Relaxed point defects in NaSr3Ti4O12 (Im-3m)

Each is one defect in a periodic cell, named by the atoms that it adds and removes. Nearby atoms may have rearranged, and its site needn't be the most stable one. Unless it was free, the lattice is the bulk crystal's, which may come from another functional.

One O vacancy (Na4O47Sr12Ti16), relaxed in r2SCAN:
79
Lattice="-7.7933 -7.7933 0 -7.7933 0 7.7933 15.5866 15.5866 -15.5866" pbc="T T T"
O 11.697 13.519 -13.672
Ti 5.854 5.883 -13.626
O 5.829 5.86 -11.689
O 6.142 9.71 -11.744
O 9.445 9.71 -11.744
Sr 3.873 7.778 -11.65
O 5.835 7.795 -9.766
Ti 1.937 1.958 -9.686
O 1.95 3.892 -9.731
Ti 1.95 5.852 -9.735
O 3.891 5.884 -9.703
Ti 5.836 5.862 -9.724
Ti 5.856 9.752 -9.686
O 5.843 11.686 -9.731
O 7.793 9.764 -9.558
Na 0 0.009 -7.784
Sr 0 3.939 -7.786
Sr 3.873 3.937 -7.809
O 1.943 5.831 -7.792
Sr 3.893 7.785 -7.802
O 5.65 9.76 -7.792
O 5.85 13.625 -7.792
O 1.993 9.755 -7.746
O 0 1.775 -6.018
O -1.774 3.88 -5.873
O 1.774 3.88 -5.873
O 3.889 5.726 -5.879
Ti -1.937 -1.893 -5.835
Ti -1.868 1.983 -5.811
Ti 1.868 1.983 -5.811
O 0 5.921 -5.794
Ti 1.939 5.883 -5.832
O 1.993 7.841 -5.832
O 5.65 7.794 -5.826
Ti 2.16 9.815 -5.772
O 3.912 9.928 -5.659
O -1.95 -1.938 -3.901
Sr -3.873 -0.015 -3.857
Sr 0 0.008 -3.855
O -1.774 1.92 -3.913
O 1.774 1.92 -3.913
Sr 0 3.932 -3.861
O 1.964 5.86 -3.896
Na -3.798 3.983 -3.81
Na 3.798 3.983 -3.81
Sr 0 7.742 -3.812
O -3.889 1.914 -2.068
O -1.943 0.001 -1.962
O 0 5.812 -1.981
O 1.958 7.795 -1.973
Ti -5.854 -5.832 -1.91
O -5.829 -3.896 -1.933
Ti -5.836 -1.931 -1.931
O -3.891 -1.91 -1.91
Ti -1.95 -1.942 -1.942
Ti -1.939 1.961 -1.91
O 0 1.999 -1.872
O -1.964 3.897 -1.933
Sr 0 3.981 -0.052
Sr -3.873 -3.857 -0.015
O -5.835 -1.973 0.002
Sr -3.893 -0.009 -0.009
O -5.65 1.967 0.001
O -1.993 1.961 0.047
O -1.958 5.82 0.002
O -9.445 -3.95 1.917
O -6.142 -3.95 1.917
Ti -5.856 -1.893 1.958
O -7.793 -1.765 1.971
O -5.65 0.001 1.967
O -1.993 0.047 1.961
Ti -2.16 2.022 2.022
O -3.912 2.135 2.135
O -5.843 -1.938 3.892
Sr -7.793 -3.841 3.952
O -11.697 -5.879 5.726
O -7.793 -1.975 5.818
O -5.85 0.001 5.831
Na -7.793 -0.121 7.672
